Relaxed structures: P-31m Ta2N(0001) on P-3m1 PtTe2(0001)

4 cells of Ta2N(0001) on 7 of PtTe2(0001), with [11-20] along [5-4-10]; the film is strained by +1.3% and +1.3% in the plane and −1.3% along its normal. The learned potential PET-MAD placed the film on the substrate, for up to three pairs of terminations. DFT then relaxed up to 6 Å on each side of the interface, with the rest of the substrate held and the rest of the film rigid, and the same atoms of each slab alone.

The interface (36 N, 21 Pt, 72 Ta and 42 Te atoms), relaxed in r2SCAN+rVV10:
171
Lattice="-2.0212 10.5025 0 -8.0849 -7.0017 0 0 0 43.2" pbc="T T F"
Te -8.089 -2.338 7.204
Te -4.047 -2.338 7.204
Te -6.068 1.163 7.204
Te -2.026 1.163 7.204
Te -8.089 4.663 7.204
Te -4.047 4.663 7.204
Te -2.026 8.164 7.204
Pt -6.067 -3.506 8.586
Pt -8.088 -0.005 8.586
Pt -4.046 -0.005 8.586
Pt -6.067 3.496 8.586
Pt -2.025 3.496 8.586
Pt -4.046 6.997 8.586
Pt -2.025 10.498 8.586
Te -8.089 -4.672 9.945
Te -6.068 -1.171 9.945
Te -2.026 -1.171 9.945
Te -8.089 2.33 9.945
Te -4.047 2.33 9.945
Te -6.068 5.831 9.945
Te -2.026 5.831 9.945
Te -8.085 -2.334 12.595
Te -4.042 -2.334 12.595
Te -6.064 1.167 12.595
Te -2.021 1.167 12.595
Te -8.085 4.668 12.595
Te -4.042 4.668 12.595
Te -2.021 8.169 12.595
Pt -6.064 -3.501 13.957
Pt -8.085 0 13.957
Pt -4.042 0 13.957
Pt 0 0 13.957
Pt -6.064 3.501 13.957
Pt -2.021 3.501 13.957
Pt -4.042 7.002 13.957
Te -8.085 -4.668 15.32
Te -6.064 -1.167 15.32
Te -2.021 -1.167 15.32
Te -8.085 2.334 15.32
Te -4.042 2.334 15.32
Te -6.064 5.835 15.32
Te -2.021 5.835 15.32
Te -6.12 1.065 17.815
Te -2.009 8.231 17.827
Te -7.919 -2.458 17.877
Te -3.97 -2.22 17.866
Te -2.121 1.248 17.895
Te -8.046 4.719 17.889
Te -4.278 4.605 17.952
Pt -2.069 3.651 18.866
Pt -0.041 0.054 19.086
Pt -3.98 7.048 19.087
Pt -8.096 -0.047 19.152
Pt -6.245 3.401 19.197
Pt -5.922 -3.488 19.265
Pt -4.105 0.043 19.292
Te -2.033 5.795 20.402
Te -6.103 -1.211 20.802
Te -8.265 2.234 20.818
Te -5.862 6.156 20.845
Te -7.701 -4.859 20.875
Te -2.046 -0.838 20.915
Te -4.472 2.209 20.859
Ta -5.485 -3.073 22.98
Ta -4.423 -0.142 22.972
Ta -8.595 -3.519 23.067
Ta -7.642 -0.622 23.099
Ta -6.473 2.112 23.062
Ta -8.396 4.518 23.086
Ta -2.446 5.719 23.09
Ta -4.616 7.997 23.083
Ta -1.244 0.629 23.161
Ta -9.707 1.644 23.161
Ta -3.293 2.919 23.179
Ta -5.477 4.867 23.202
N -7.162 -2.446 24.235
N -3.092 1.028 24.234
N -8.188 2.748 24.289
N -4.157 6.26 24.293
Ta -6.84 -4.245 25.404
Ta -5.795 -1.303 25.39
Ta -2.77 -0.741 25.41
Ta -4.803 1.618 25.416
Ta -5.847 6.842 25.449
Ta -8.847 -1.895 25.479
Ta -7.833 1.014 25.465
Ta -1.784 2.171 25.52
Ta -9.848 3.34 25.5
Ta -6.843 3.912 25.501
Ta -3.8 4.544 25.522
Ta -2.796 7.427 25.48
N -8.158 -5.394 26.702
N -4.136 -1.888 26.653
N -9.186 -0.151 26.701
N -6.134 0.433 26.663
N -5.142 3.337 26.706
N -2.104 3.946 26.715
N -7.189 5.698 26.684
N -3.135 9.181 26.698
Ta -8.503 -3.649 27.935
Ta -5.485 -3.06 27.913
Ta -7.49 -0.731 27.917
Ta -4.465 -0.144 27.904
Ta -1.441 0.421 27.935
Ta -9.517 1.597 27.93
Ta -6.486 2.182 27.928
Ta -3.464 2.769 27.937
Ta -8.515 4.524 27.931
Ta -5.487 5.112 27.928
Ta -2.443 5.69 27.947
Ta -4.48 8.018 27.915
N -7.163 -2.482 29.122
N -3.12 1.019 29.122
N -8.173 2.769 29.122
N -4.131 6.27 29.122
Ta -6.826 -4.234 30.321
Ta -8.851 -1.898 30.321
Ta -5.815 -1.311 30.32
Ta -2.784 -0.733 30.321
Ta -7.837 1.017 30.321
Ta -4.808 1.603 30.321
Ta -1.772 2.189 30.32
Ta -9.861 3.354 30.321
Ta -6.825 3.94 30.32
Ta -3.795 4.518 30.321
Ta -5.819 6.854 30.321
Ta -2.783 7.441 30.32
N -8.176 -5.399 31.554
N -4.133 -1.899 31.554
N -9.186 -0.148 31.554
N -6.153 0.436 31.554
N -5.144 3.353 31.554
N -2.111 3.937 31.554
N -7.164 5.688 31.554
N -3.122 9.189 31.554
Ta -8.512 -3.653 32.775
Ta -5.475 -3.067 32.775
Ta -7.498 -0.731 32.774
Ta -4.47 -0.152 32.775
Ta -1.432 0.434 32.775
Ta -9.523 1.599 32.775
Ta -6.485 2.185 32.775
Ta -3.456 2.77 32.774
Ta -8.509 4.521 32.774
Ta -5.481 5.099 32.775
Ta -2.443 5.685 32.775
Ta -4.466 8.022 32.774
N -7.168 -2.484 33.954
N -3.125 1.016 33.954
N -8.178 2.767 33.954
N -4.136 6.268 33.954
Ta -6.82 -4.279 35.158
Ta -8.896 -1.881 35.155
Ta -5.786 -1.286 35.156
Ta -2.778 -0.778 35.158
Ta -7.83 0.973 35.158
Ta -4.854 1.62 35.155
Ta -1.744 2.214 35.156
Ta -9.907 3.37 35.155
Ta -6.797 3.965 35.156
Ta -3.788 4.473 35.158
Ta -5.864 6.871 35.155
Ta -2.755 7.466 35.156
N -8.177 -5.398 36.066
N -4.135 -1.897 36.066
N -9.188 -0.147 36.066
N -6.151 0.433 36.066
N -5.145 3.354 36.066
N -2.108 3.934 36.066
N -7.162 5.684 36.066
N -3.119 9.185 36.066

The strained slab of P-31m Ta2N(0001) alone (36 N and 72 Ta atoms), relaxed in r2SCAN+rVV10:
108
Lattice="-2.0212 10.5025 0 -8.0849 -7.0017 0 0 0 25.92" pbc="T T F"
Ta -8.595 -3.672 6.483
Ta -5.438 -3.045 6.452
Ta -7.531 -0.6 6.483
Ta -4.553 -0.171 6.483
Ta -1.396 0.456 6.452
Ta -9.606 1.58 6.483
Ta -6.448 2.207 6.452
Ta -3.489 2.901 6.483
Ta -8.541 4.652 6.483
Ta -5.563 5.081 6.483
Ta -2.406 5.708 6.452
Ta -4.499 8.153 6.483
N -7.17 -2.445 7.584
N -3.128 1.056 7.584
N -8.181 2.806 7.584
N -4.138 6.307 7.584
Ta -6.828 -4.186 8.81
Ta -8.838 -1.868 8.807
Ta -5.825 -1.289 8.81
Ta -2.786 -0.685 8.81
Ta -7.839 1.065 8.81
Ta -4.795 1.633 8.807
Ta -1.782 2.212 8.81
Ta -9.848 3.384 8.808
Ta -6.836 3.963 8.81
Ta -3.797 4.566 8.81
Ta -5.806 6.885 8.808
Ta -2.793 7.463 8.81
N -8.178 -5.367 10.034
N -4.136 -1.866 10.034
N -9.189 -0.116 10.034
N -6.155 0.474 10.034
N -5.146 3.385 10.034
N -2.112 3.975 10.034
N -7.165 5.726 10.034
N -3.123 9.227 10.034
Ta -8.508 -3.61 11.267
Ta -5.479 -3.031 11.28
Ta -7.501 -0.702 11.267
Ta -4.466 -0.109 11.267
Ta -1.436 0.47 11.28
Ta -9.519 1.641 11.267
Ta -6.489 2.22 11.279
Ta -3.458 2.799 11.267
Ta -8.511 4.549 11.267
Ta -5.476 5.142 11.267
Ta -2.447 5.721 11.279
Ta -4.469 8.05 11.267
N -7.166 -2.446 12.47
N -3.124 1.055 12.47
N -8.177 2.805 12.47
N -4.135 6.306 12.47
Ta -6.83 -4.198 13.67
Ta -8.854 -1.862 13.669
Ta -5.818 -1.276 13.669
Ta -2.788 -0.698 13.67
Ta -7.841 1.053 13.67
Ta -4.812 1.639 13.669
Ta -1.776 2.225 13.669
Ta -9.865 3.389 13.669
Ta -6.829 3.975 13.669
Ta -3.798 4.554 13.67
Ta -5.823 6.89 13.669
Ta -2.786 7.476 13.669
N -8.179 -5.364 14.903
N -4.137 -1.863 14.903
N -9.19 -0.112 14.903
N -6.157 0.472 14.903
N -5.147 3.388 14.903
N -2.115 3.973 14.903
N -7.168 5.723 14.903
N -3.125 9.224 14.903
Ta -8.516 -3.617 16.124
Ta -5.478 -3.031 16.124
Ta -7.502 -0.695 16.122
Ta -4.473 -0.116 16.124
Ta -1.436 0.47 16.124
Ta -9.527 1.634 16.124
Ta -6.489 2.22 16.124
Ta -3.459 2.806 16.122
Ta -8.512 4.556 16.122
Ta -5.484 5.135 16.124
Ta -2.446 5.721 16.124
Ta -4.47 8.057 16.122
N -7.171 -2.449 17.303
N -3.129 1.052 17.303
N -8.182 2.803 17.303
N -4.139 6.303 17.303
Ta -6.824 -4.243 18.507
Ta -8.9 -1.845 18.503
Ta -5.79 -1.251 18.504
Ta -2.781 -0.742 18.507
Ta -7.834 1.008 18.507
Ta -4.857 1.656 18.503
Ta -1.748 2.25 18.504
Ta -9.91 3.406 18.503
Ta -6.801 4.001 18.504
Ta -3.792 4.509 18.507
Ta -5.868 6.907 18.503
Ta -2.758 7.501 18.504
N -8.181 -5.362 19.414
N -4.138 -1.861 19.414
N -9.191 -0.111 19.414
N -6.154 0.469 19.415
N -5.149 3.39 19.414
N -2.112 3.97 19.415
N -7.165 5.72 19.415
N -3.123 9.221 19.415

The interface (36 N, 21 Pt, 72 Ta and 42 Te atoms), relaxed in r2SCAN+rVV10:
171
Lattice="-2.0212 10.5025 0 -8.0849 -7.0017 0 0 0 43.2" pbc="T T F"
Te -8.089 -2.338 7.038
Te -4.047 -2.338 7.038
Te -6.068 1.163 7.038
Te -2.026 1.163 7.038
Te -8.089 4.663 7.038
Te -4.047 4.663 7.038
Te -2.026 8.164 7.038
Pt -6.067 -3.506 8.42
Pt -8.088 -0.005 8.42
Pt -4.046 -0.005 8.42
Pt -6.067 3.496 8.42
Pt -2.025 3.496 8.42
Pt -4.046 6.997 8.42
Pt -2.025 10.498 8.42
Te -8.089 -4.672 9.779
Te -6.068 -1.171 9.779
Te -2.026 -1.171 9.779
Te -8.089 2.33 9.779
Te -4.047 2.33 9.779
Te -6.068 5.831 9.779
Te -2.026 5.831 9.779
Te -8.085 -2.334 12.428
Te -4.042 -2.334 12.428
Te -6.064 1.167 12.428
Te -2.021 1.167 12.428
Te -8.085 4.668 12.428
Te -4.042 4.668 12.428
Te -2.021 8.169 12.428
Pt -6.064 -3.501 13.791
Pt -8.085 0 13.791
Pt -4.042 0 13.791
Pt 0 0 13.791
Pt -6.064 3.501 13.791
Pt -2.021 3.501 13.791
Pt -4.042 7.002 13.791
Te -8.085 -4.668 15.154
Te -6.064 -1.167 15.154
Te -2.021 -1.167 15.154
Te -8.085 2.334 15.154
Te -4.042 2.334 15.154
Te -6.064 5.835 15.154
Te -2.021 5.835 15.154
Te -4.02 -2.32 17.547
Te -4.005 4.67 17.722
Te -1.87 8.204 17.745
Te -8.106 -2.4 17.763
Te -2.037 1.232 17.757
Te -6.147 1.258 17.762
Te -8.116 4.546 17.762
Pt -6.007 -3.582 18.911
Pt -4.12 0.018 18.918
Pt -3.976 7.074 18.897
Pt -8.051 -0.025 19.151
Pt -0.022 -0.019 19.152
Pt -6.048 3.533 19.154
Pt -2.023 3.507 19.164
Te -6.02 -1.394 20.3
Te -2.216 -1.098 20.292
Te -5.883 5.978 20.29
Te -4.096 2.372 20.624
Te -2.001 5.913 20.577
Te -8.108 -4.803 20.671
Te -8.045 2.344 20.861
N -5.964 0.123 22.328
N -7.109 5.261 22.325
N -2.902 8.728 22.314
N -1.956 3.568 22.414
Ta -6.695 -4.651 23.231
Ta -5.662 -1.661 23.158
Ta -2.592 -1.173 23.168
Ta -7.637 0.622 23.212
Ta -4.635 1.211 23.233
Ta -1.659 1.795 23.222
Ta -9.73 2.912 23.229
Ta -6.703 3.566 23.215
Ta -5.711 6.416 23.178
Ta -2.612 7.03 23.198
Ta -8.663 -2.338 23.275
Ta -3.626 4.156 23.253
N -3.986 -2.3 24.42
N -8.05 -5.812 24.456
N -9.015 -0.55 24.451
N -5 2.973 24.453
Ta -8.379 -4.055 25.613
Ta -5.341 -3.463 25.581
Ta -7.338 -1.122 25.621
Ta -4.321 -0.551 25.588
Ta -1.301 0.019 25.611
Ta -9.377 1.206 25.597
Ta -6.345 1.786 25.602
Ta -3.318 2.383 25.621
Ta -8.368 4.123 25.607
Ta -5.349 4.718 25.614
Ta -2.295 5.288 25.611
Ta -4.323 7.621 25.588
N -7.014 -2.881 26.845
N -5.997 0.039 26.839
N -2.977 0.616 26.845
N -8.027 2.371 26.847
N -1.965 3.542 26.846
N -7.022 5.298 26.837
N -3.987 5.876 26.845
N -2.978 8.782 26.837
Ta -6.678 -4.627 28.079
Ta -8.701 -2.297 28.079
Ta -5.673 -1.71 28.081
Ta -2.636 -1.126 28.079
Ta -7.689 0.624 28.079
Ta -4.658 1.204 28.079
Ta -1.63 1.79 28.081
Ta -9.711 2.954 28.079
Ta -6.683 3.541 28.081
Ta -3.646 4.125 28.079
Ta -5.669 6.455 28.079
Ta -2.641 7.042 28.081
N -8.027 -5.796 29.278
N -3.985 -2.295 29.278
N -9.038 -0.544 29.278
N -4.995 2.957 29.278
Ta -8.365 -4.042 30.477
Ta -5.334 -3.462 30.477
Ta -7.35 -1.126 30.476
Ta -4.323 -0.541 30.477
Ta -1.292 0.039 30.477
Ta -9.376 1.21 30.477
Ta -6.345 1.789 30.477
Ta -3.308 2.374 30.476
Ta -8.361 4.125 30.476
Ta -5.333 4.711 30.477
Ta -2.302 5.29 30.477
Ta -4.318 7.626 30.476
N -7.018 -2.878 31.706
N -6.005 0.041 31.707
N -2.976 0.623 31.706
N -8.029 2.374 31.706
N -1.963 3.542 31.707
N -7.016 5.293 31.707
N -3.986 5.874 31.706
N -2.974 8.793 31.707
Ta -6.674 -4.625 32.938
Ta -8.697 -2.303 32.938
Ta -5.68 -1.713 32.936
Ta -2.631 -1.124 32.938
Ta -7.684 0.626 32.938
Ta -4.654 1.198 32.938
Ta -1.638 1.788 32.936
Ta -9.707 2.948 32.938
Ta -6.691 3.539 32.936
Ta -3.642 4.127 32.938
Ta -5.665 6.449 32.938
Ta -2.648 7.04 32.936
N -8.031 -5.793 34.101
N -3.988 -2.292 34.101
N -9.041 -0.541 34.101
N -4.999 2.959 34.101
Ta -8.354 -3.984 35.272
Ta -5.388 -3.468 35.277
Ta -7.319 -1.167 35.276
Ta -4.311 -0.484 35.272
Ta -1.346 0.033 35.277
Ta -9.364 1.267 35.272
Ta -6.399 1.783 35.277
Ta -3.277 2.334 35.276
Ta -8.33 4.084 35.276
Ta -5.322 4.768 35.272
Ta -2.357 5.284 35.277
Ta -4.287 7.585 35.276
N -7.02 -2.877 36.227
N -2.978 0.624 36.227
N -8.031 2.375 36.227
N -3.988 5.875 36.227

The strained slab of P-31m Ta2N(0001) alone (36 N and 72 Ta atoms), relaxed in r2SCAN+rVV10:
108
Lattice="-2.0212 10.5025 0 -8.0849 -7.0017 0 0 0 28" pbc="T T F"
N -5.976 0.038 7.018
N -1.934 3.538 7.018
N -6.987 5.289 7.018
N -2.944 8.79 7.018
Ta -6.598 -4.636 7.983
Ta -8.707 -2.342 7.978
Ta -5.671 -1.665 7.977
Ta -2.556 -1.136 7.983
Ta -7.609 0.615 7.983
Ta -4.665 1.159 7.978
Ta -1.628 1.836 7.977
Ta -9.718 2.909 7.978
Ta -6.681 3.587 7.977
Ta -3.567 4.116 7.983
Ta -5.675 6.41 7.978
Ta -2.639 7.087 7.977
N -8.004 -5.8 9.184
N -3.961 -2.299 9.184
N -9.014 -0.548 9.184
N -4.972 2.953 9.184
Ta -8.348 -4.048 10.323
Ta -5.31 -3.474 10.32
Ta -7.327 -1.129 10.324
Ta -4.306 -0.547 10.323
Ta -1.268 0.027 10.32
Ta -9.359 1.203 10.323
Ta -6.321 1.777 10.32
Ta -3.284 2.372 10.324
Ta -8.338 4.122 10.324
Ta -5.317 4.704 10.323
Ta -2.278 5.278 10.32
Ta -4.295 7.623 10.324
N -6.993 -2.883 11.57
N -5.982 0.035 11.558
N -2.951 0.618 11.57
N -8.004 2.368 11.57
N -1.94 3.536 11.558
N -6.993 5.287 11.558
N -3.961 5.869 11.57
N -2.951 8.787 11.558
Ta -6.655 -4.63 12.801
Ta -8.678 -2.301 12.801
Ta -5.65 -1.714 12.803
Ta -2.613 -1.129 12.801
Ta -7.666 0.621 12.801
Ta -4.635 1.2 12.801
Ta -1.607 1.787 12.803
Ta -9.688 2.951 12.801
Ta -6.66 3.537 12.803
Ta -3.623 4.122 12.801
Ta -5.646 6.452 12.801
Ta -2.618 7.038 12.803
N -8.004 -5.799 14
N -3.962 -2.298 14
N -9.015 -0.548 14
N -4.973 2.953 14
Ta -8.342 -4.045 15.199
Ta -5.311 -3.466 15.199
Ta -7.327 -1.13 15.198
Ta -4.3 -0.544 15.199
Ta -1.269 0.035 15.199
Ta -9.353 1.206 15.199
Ta -6.322 1.786 15.199
Ta -3.285 2.371 15.198
Ta -8.338 4.121 15.198
Ta -5.31 4.707 15.199
Ta -2.279 5.287 15.199
Ta -4.295 7.622 15.198
N -6.995 -2.881 16.427
N -5.982 0.038 16.429
N -2.953 0.62 16.427
N -8.006 2.37 16.427
N -1.94 3.539 16.429
N -6.993 5.289 16.429
N -3.963 5.871 16.427
N -2.951 8.79 16.429
Ta -6.651 -4.628 17.66
Ta -8.674 -2.306 17.66
Ta -5.657 -1.716 17.658
Ta -2.608 -1.127 17.66
Ta -7.661 0.623 17.66
Ta -4.631 1.195 17.66
Ta -1.615 1.785 17.658
Ta -9.684 2.945 17.66
Ta -6.668 3.535 17.658
Ta -3.619 4.124 17.66
Ta -5.642 6.446 17.66
Ta -2.625 7.036 17.658
N -8.008 -5.796 18.822
N -3.965 -2.295 18.822
N -9.019 -0.545 18.822
N -4.976 2.956 18.822
Ta -8.331 -3.988 19.994
Ta -5.365 -3.472 19.999
Ta -7.296 -1.171 19.998
Ta -4.288 -0.487 19.994
Ta -1.323 0.029 19.999
Ta -9.341 1.263 19.994
Ta -6.376 1.779 19.999
Ta -3.254 2.33 19.998
Ta -8.307 4.081 19.998
Ta -5.299 4.764 19.994
Ta -2.334 5.28 19.999
Ta -4.264 7.582 19.998
N -6.997 -2.88 20.948
N -2.955 0.621 20.948
N -8.008 2.371 20.948
N -3.965 5.872 20.948
